Relaxed structures from a DFT study of atomic Cl adsorbed on bare NiSi(010), in the setting Pnma, whose b is the shortest axis

They can include metastable forms and reference structures, such as a clean host or a free molecule. Learned potentials proposed many of the starting structures, and made any amorphous part.

A slab (ClNi40Si40), relaxed in r2SCAN+rVV10 with the first 32 atoms held:
81
Lattice="10.1792 0 0 0 11.0949 0 0 0 24" pbc="T T F"
Si 4.181 0.468 5
Si 9.271 0.468 5
Si 1.636 2.305 5
Si 6.726 2.305 5
Ni 5.048 3.819 5
Ni 10.138 3.819 5
Ni 2.503 4.502 5
Ni 7.593 4.502 5
Si 4.181 6.016 5
Si 9.271 6.016 5
Si 1.636 7.853 5
Si 6.726 7.853 5
Ni 5.048 9.367 5
Ni 10.138 9.367 5
Ni 2.503 10.049 5
Ni 7.593 10.049 5
Ni 2.586 1.046 6.674
Ni 7.676 1.046 6.674
Ni 0.041 1.728 6.674
Ni 5.131 1.728 6.674
Si 3.453 3.242 6.674
Si 8.543 3.242 6.674
Si 0.908 5.079 6.674
Si 5.998 5.079 6.674
Ni 2.586 6.593 6.674
Ni 7.676 6.593 6.674
Ni 0.041 7.276 6.674
Ni 5.131 7.276 6.674
Si 3.453 8.79 6.674
Si 8.543 8.79 6.674
Si 0.908 10.627 6.674
Si 5.998 10.627 6.674
Si 4.181 5.846 8.201
Si 9.267 5.856 8.197
Si 1.633 8.024 8.191
Si 6.727 8.016 8.199
Si 4.172 0.564 8.417
Si 9.262 0.576 8.436
Si 1.615 2.208 8.411
Si 6.709 2.204 8.424
Ni 5.026 3.722 8.382
Ni 10.118 3.726 8.378
Ni 2.47 4.391 8.383
Ni 7.559 4.404 8.354
Ni 5.018 9.464 8.356
Ni 10.103 9.468 8.353
Ni 2.485 10.144 8.369
Ni 7.576 10.145 8.369
Ni 2.585 6.619 9.616
Ni 7.674 6.613 9.638
Ni 0.036 7.267 9.632
Ni 5.129 7.259 9.635
Si 0.882 5.173 9.909
Si 5.974 5.159 9.917
Si 3.425 8.709 9.917
Si 8.512 8.719 9.919
Ni 2.543 1.081 10.19
Ni 7.635 1.096 10.242
Ni 5.082 1.672 10.243
Si 3.443 3.287 10.206
Si 8.584 3.305 10.165
Si 0.94 10.548 10.167
Si 6.048 10.541 10.169
Ni 0.012 1.672 10.278
Ni 2.448 4.948 11.501
Ni 7.572 4.931 11.507
Ni 5.016 8.92 11.523
Ni 10.099 8.929 11.525
Si 9.228 0.019 11.64
Si 6.674 2.762 11.611
Ni 4.966 4.176 11.592
Ni 10.068 4.191 11.59
Si 4.261 6.404 11.583
Si 9.364 6.421 11.598
Si 1.718 7.436 11.59
Si 6.826 7.457 11.6
Ni 2.422 9.665 11.61
Ni 7.526 9.684 11.623
Si 4.126 11.085 11.589
Si 1.58 2.7 11.738
Cl 1.96 2.023 13.678

A slab (ClNi40Si40), relaxed in r2SCAN+rVV10 with the first 32 atoms held:
81
Lattice="10.1792 0 0 0 11.0949 0 0 0 24" pbc="T T F"
Si 4.181 0.468 5
Si 9.271 0.468 5
Si 1.636 2.305 5
Si 6.726 2.305 5
Ni 5.048 3.819 5
Ni 10.138 3.819 5
Ni 2.503 4.502 5
Ni 7.593 4.502 5
Si 4.181 6.016 5
Si 9.271 6.016 5
Si 1.636 7.853 5
Si 6.726 7.853 5
Ni 5.048 9.367 5
Ni 10.138 9.367 5
Ni 2.503 10.049 5
Ni 7.593 10.049 5
Ni 2.586 1.046 6.674
Ni 7.676 1.046 6.674
Ni 0.041 1.728 6.674
Ni 5.131 1.728 6.674
Si 3.453 3.242 6.674
Si 8.543 3.242 6.674
Si 0.908 5.079 6.674
Si 5.998 5.079 6.674
Ni 2.586 6.593 6.674
Ni 7.676 6.593 6.674
Ni 0.041 7.276 6.674
Ni 5.131 7.276 6.674
Si 3.453 8.79 6.674
Si 8.543 8.79 6.674
Si 0.908 10.627 6.674
Si 5.998 10.627 6.674
Si 4.181 0.299 8.201
Si 9.267 0.309 8.198
Si 1.633 2.476 8.191
Si 6.726 2.468 8.2
Ni 5.018 3.916 8.355
Ni 10.103 3.921 8.353
Ni 2.485 4.597 8.369
Ni 7.576 4.597 8.369
Si 4.172 6.111 8.416
Si 9.262 6.123 8.436
Si 1.615 7.756 8.411
Si 6.709 7.752 8.423
Ni 5.026 9.269 8.382
Ni 10.118 9.274 8.378
Ni 2.47 9.939 8.382
Ni 7.559 9.952 8.353
Ni 2.585 1.072 9.616
Ni 7.673 1.066 9.639
Ni 0.036 1.721 9.632
Ni 5.129 1.712 9.637
Si 3.426 3.162 9.918
Si 8.512 3.172 9.92
Si 0.881 10.72 9.909
Si 5.974 10.705 9.918
Si 0.94 5.001 10.167
Si 6.048 4.993 10.169
Ni 2.543 6.628 10.189
Ni 7.635 6.644 10.241
Ni 5.082 7.221 10.243
Si 3.441 8.834 10.206
Si 8.584 8.853 10.165
Ni 0.012 7.22 10.277
Ni 5.016 3.373 11.523
Ni 10.099 3.382 11.525
Ni 2.447 10.495 11.501
Ni 7.572 10.478 11.508
Si 4.259 0.857 11.584
Si 9.364 0.874 11.598
Si 1.718 1.889 11.59
Si 6.826 1.909 11.6
Ni 2.422 4.118 11.61
Ni 7.526 4.137 11.623
Si 4.126 5.538 11.587
Si 9.228 5.566 11.639
Si 6.674 8.31 11.61
Ni 4.965 9.723 11.592
Ni 10.068 9.739 11.59
Si 1.579 8.248 11.738
Cl 1.963 7.572 13.677

A slab (ClNi40Si40), relaxed in r2SCAN+rVV10 with the first 32 atoms held:
81
Lattice="10.1792 0 0 0 11.0949 0 0 0 24" pbc="T T F"
Si 4.181 0.468 5
Si 9.271 0.468 5
Si 1.636 2.305 5
Si 6.726 2.305 5
Ni 5.048 3.819 5
Ni 10.138 3.819 5
Ni 2.503 4.502 5
Ni 7.593 4.502 5
Si 4.181 6.016 5
Si 9.271 6.016 5
Si 1.636 7.853 5
Si 6.726 7.853 5
Ni 5.048 9.367 5
Ni 10.138 9.367 5
Ni 2.503 10.049 5
Ni 7.593 10.049 5
Ni 2.586 1.046 6.674
Ni 7.676 1.046 6.674
Ni 0.041 1.728 6.674
Ni 5.131 1.728 6.674
Si 3.453 3.242 6.674
Si 8.543 3.242 6.674
Si 0.908 5.079 6.674
Si 5.998 5.079 6.674
Ni 2.586 6.593 6.674
Ni 7.676 6.593 6.674
Ni 0.041 7.276 6.674
Ni 5.131 7.276 6.674
Si 3.453 8.79 6.674
Si 8.543 8.79 6.674
Si 0.908 10.627 6.674
Si 5.998 10.627 6.674
Si 4.178 5.845 8.191
Si 9.271 5.853 8.2
Si 1.633 8.013 8.197
Si 6.726 8.023 8.201
Si 4.16 0.565 8.411
Si 9.253 0.57 8.424
Si 1.627 2.199 8.436
Si 6.716 2.21 8.417
Ni 5.03 3.725 8.369
Ni 10.12 3.724 8.37
Ni 2.469 4.401 8.353
Ni 7.563 4.406 8.354
Ni 5.016 9.477 8.382
Ni 10.104 9.464 8.354
Ni 2.484 10.143 8.378
Ni 7.571 10.147 8.382
Ni 2.581 6.601 9.631
Ni 7.674 6.61 9.636
Ni 5.131 7.249 9.615
Ni 0.039 7.256 9.637
Si 0.878 5.15 9.919
Si 5.972 5.159 9.917
Si 3.428 8.696 9.908
Si 8.519 8.71 9.918
Ni 7.626 1.102 10.243
Ni 0 1.679 10.242
Ni 5.088 1.693 10.189
Si 3.485 3.321 10.168
Si 8.59 3.328 10.169
Si 0.95 10.565 10.165
Si 5.986 10.582 10.206
Ni 2.557 1.103 10.277
Ni 2.465 4.941 11.525
Ni 7.561 4.949 11.524
Ni 4.993 8.921 11.5
Ni 10.117 8.939 11.507
Si 9.218 0.011 11.609
Si 1.594 2.756 11.638
Si 6.671 2.783 11.592
Ni 4.968 4.204 11.61
Ni 10.07 4.184 11.621
Si 4.264 6.432 11.59
Si 9.372 6.411 11.599
Si 1.729 7.447 11.598
Si 6.806 7.465 11.584
Ni 2.434 9.677 11.589
Ni 7.51 9.693 11.591
Si 4.123 0.073 11.737
Cl 4.507 0.746 13.678

A slab (ClNi40Si40), relaxed in rev-vdW-DF2 with the first 32 atoms held:
81
Lattice="10.2708 0 0 0 11.1947 0 0 0 24.216" pbc="T T F"
Si 4.219 0.472 5.045
Si 9.354 0.472 5.045
Si 1.651 2.326 5.045
Si 6.787 2.326 5.045
Ni 5.093 3.853 5.045
Ni 10.229 3.853 5.045
Ni 2.526 4.543 5.045
Ni 7.661 4.543 5.045
Si 4.219 6.07 5.045
Si 9.354 6.07 5.045
Si 1.651 7.924 5.045
Si 6.787 7.924 5.045
Ni 5.093 9.451 5.045
Ni 10.229 9.451 5.045
Ni 2.526 10.139 5.045
Ni 7.661 10.139 5.045
Ni 2.609 1.055 6.734
Ni 7.745 1.055 6.734
Ni 0.041 1.744 6.734
Ni 5.177 1.744 6.734
Si 3.484 3.271 6.734
Si 8.62 3.271 6.734
Si 0.916 5.125 6.734
Si 6.052 5.125 6.734
Ni 2.609 6.652 6.734
Ni 7.745 6.652 6.734
Ni 0.041 7.341 6.734
Ni 5.177 7.341 6.734
Si 3.484 8.869 6.734
Si 8.62 8.869 6.734
Si 0.916 10.723 6.734
Si 6.052 10.723 6.734
Si 4.208 5.917 8.286
Si 9.339 5.928 8.282
Si 1.637 8.077 8.276
Si 6.776 8.07 8.284
Ni 5.069 3.765 8.447
Ni 10.205 3.769 8.447
Ni 7.627 4.449 8.421
Ni 5.063 9.544 8.425
Ni 10.195 9.55 8.422
Ni 2.504 10.226 8.436
Ni 7.64 10.227 8.436
Si 4.194 0.566 8.485
Si 9.33 0.577 8.505
Si 1.613 2.232 8.478
Si 6.753 2.228 8.492
Ni 2.493 4.435 8.452
Ni 2.607 6.684 9.735
Ni 0.033 7.329 9.749
Ni 7.74 6.68 9.759
Ni 5.173 7.319 9.755
Si 0.899 5.211 9.991
Si 6.04 5.193 10.001
Si 3.468 8.798 10
Si 8.601 8.811 10.002
Si 8.655 3.33 10.238
Si 0.947 10.647 10.242
Si 6.097 10.642 10.243
Ni 2.564 1.09 10.258
Ni 7.702 1.103 10.312
Ni 0.01 1.689 10.35
Ni 5.128 1.692 10.313
Si 3.481 3.315 10.279
Ni 7.641 4.933 11.611
Ni 2.47 4.959 11.604
Ni 5.06 9.043 11.626
Ni 10.191 9.049 11.629
Si 4.161 0.032 11.701
Si 6.735 2.745 11.729
Ni 5.021 4.182 11.682
Ni 10.163 4.199 11.674
Si 4.305 6.412 11.703
Si 9.449 6.43 11.715
Si 1.735 7.55 11.711
Si 6.889 7.578 11.718
Ni 2.451 9.783 11.697
Ni 7.6 9.808 11.708
Si 9.311 0.057 11.751
Si 1.591 2.701 11.822
Cl 1.986 1.997 13.77

A slab (ClNi40Si40), relaxed in vdW-DF2 with the first 32 atoms held:
81
Lattice="10.5823 0 0 0 11.5342 0 0 0 24.9504" pbc="T T F"
Si 4.347 0.486 5.198
Si 9.638 0.486 5.198
Si 1.701 2.396 5.198
Si 6.992 2.396 5.198
Ni 5.248 3.97 5.198
Ni 10.54 3.97 5.198
Ni 2.602 4.68 5.198
Ni 7.894 4.68 5.198
Si 4.347 6.254 5.198
Si 9.638 6.254 5.198
Si 1.701 8.164 5.198
Si 6.992 8.164 5.198
Ni 5.248 9.738 5.198
Ni 10.54 9.738 5.198
Ni 2.602 10.447 5.198
Ni 7.894 10.447 5.198
Ni 2.688 1.087 6.938
Ni 7.98 1.087 6.938
Ni 0.043 1.796 6.938
Ni 5.334 1.796 6.938
Si 3.59 3.37 6.938
Si 8.881 3.37 6.938
Si 0.944 5.28 6.938
Si 6.236 5.28 6.938
Ni 2.688 6.854 6.938
Ni 7.98 6.854 6.938
Ni 0.043 7.564 6.938
Ni 5.334 7.564 6.938
Si 3.59 9.138 6.938
Si 8.881 9.138 6.938
Si 0.944 11.048 6.938
Si 6.236 11.048 6.938
Si 6.96 2.407 8.646
Si 4.31 6.214 8.636
Si 9.597 6.227 8.63
Si 1.665 8.204 8.629
Si 6.959 8.203 8.628
Si 4.308 0.474 8.652
Si 9.619 0.49 8.68
Si 1.657 2.396 8.662
Ni 5.253 3.986 8.654
Ni 10.544 3.987 8.671
Ni 2.604 4.627 8.704
Ni 7.894 4.643 8.652
Ni 5.25 9.774 8.662
Ni 10.542 9.783 8.665
Ni 2.605 10.43 8.664
Ni 7.9 10.436 8.654
Ni 2.654 6.91 10.338
Ni 7.942 6.911 10.336
Ni 5.306 7.508 10.341
Ni 10.58 7.541 10.328
Ni 2.653 1.138 10.42
Ni 7.948 1.137 10.393
Ni 5.315 1.738 10.39
Si 3.626 3.301 10.43
Si 8.895 3.32 10.396
Si 6.259 5.325 10.37
Si 0.926 5.373 10.355
Si 3.61 9.076 10.372
Si 8.881 9.101 10.373
Si 0.967 11.081 10.416
Si 6.279 11.073 10.4
Ni 0.018 1.733 10.501
Ni 2.558 4.707 11.825
Ni 5.235 4.022 11.92
Ni 10.481 4.071 11.885
Ni 7.881 4.686 11.899
Ni 5.243 9.708 11.903
Ni 10.501 9.732 11.916
Ni 2.584 10.372 11.91
Ni 7.86 10.38 11.948
Si 4.346 0.293 12.002
Si 4.325 6.157 12.039
Si 9.582 0.329 12.091
Si 6.981 2.543 12.079
Si 1.642 2.579 12.111
Si 9.607 6.211 12.079
Si 1.672 8.247 12.053
Si 6.993 8.226 12.074
Cl 1.897 1.833 14.112

A slab (ClNi40Si40), relaxed in RPBE with the first 32 atoms held:
81
Lattice="10.3644 0 0 0 11.2968 0 0 0 24.4368" pbc="T T F"
Si 4.257 0.476 5.091
Si 9.44 0.476 5.091
Si 1.666 2.347 5.091
Si 6.848 2.347 5.091
Ni 5.14 3.889 5.091
Ni 10.322 3.889 5.091
Ni 2.549 4.584 5.091
Ni 7.731 4.584 5.091
Si 4.257 6.125 5.091
Si 9.44 6.125 5.091
Si 1.666 7.996 5.091
Si 6.848 7.996 5.091
Ni 5.14 9.537 5.091
Ni 10.322 9.537 5.091
Ni 2.549 10.232 5.091
Ni 7.731 10.232 5.091
Ni 2.633 1.065 6.795
Ni 7.816 1.065 6.795
Ni 0.042 1.759 6.795
Ni 5.224 1.759 6.795
Si 3.516 3.301 6.795
Si 8.699 3.301 6.795
Si 0.924 5.171 6.795
Si 6.107 5.171 6.795
Ni 2.633 6.713 6.795
Ni 7.816 6.713 6.795
Ni 0.042 7.408 6.795
Ni 5.224 7.408 6.795
Si 3.516 8.95 6.795
Si 8.699 8.95 6.795
Si 0.924 10.82 6.795
Si 6.107 10.82 6.795
Si 4.251 5.927 8.328
Si 9.433 5.937 8.326
Si 1.659 8.191 8.322
Si 6.845 8.189 8.326
Ni 5.113 3.774 8.541
Ni 10.299 3.778 8.532
Ni 2.508 4.452 8.535
Ni 7.691 4.466 8.511
Ni 5.103 9.657 8.513
Ni 10.282 9.658 8.508
Ni 2.525 10.343 8.527
Ni 7.711 10.347 8.526
Si 4.24 0.592 8.571
Si 9.43 0.603 8.594
Si 1.642 2.23 8.569
Si 6.829 2.23 8.577
Ni 2.625 6.741 9.747
Ni 7.806 6.74 9.762
Ni 0.031 7.393 9.759
Ni 5.215 7.388 9.758
Si 0.896 5.267 10.07
Si 6.078 5.261 10.076
Si 3.482 8.859 10.077
Si 8.664 8.871 10.079
Ni 2.582 1.108 10.402
Ni 7.771 1.122 10.439
Ni 5.166 1.702 10.438
Si 3.5 3.355 10.403
Si 8.755 3.375 10.362
Si 0.966 10.731 10.361
Si 6.168 10.727 10.365
Ni 0.012 1.699 10.482
Ni 2.491 5.071 11.707
Ni 7.709 5.053 11.699
Ni 5.107 9.052 11.714
Ni 10.283 9.06 11.719
Si 6.786 2.844 11.777
Ni 5.054 4.284 11.797
Ni 10.257 4.298 11.805
Si 4.346 6.547 11.765
Si 9.542 6.558 11.78
Si 1.755 7.548 11.777
Si 6.955 7.566 11.782
Ni 2.468 9.807 11.823
Ni 7.665 9.826 11.835
Si 4.192 11.257 11.756
Si 9.387 11.285 11.812
Si 1.604 2.775 11.956
Cl 1.966 2.155 13.953
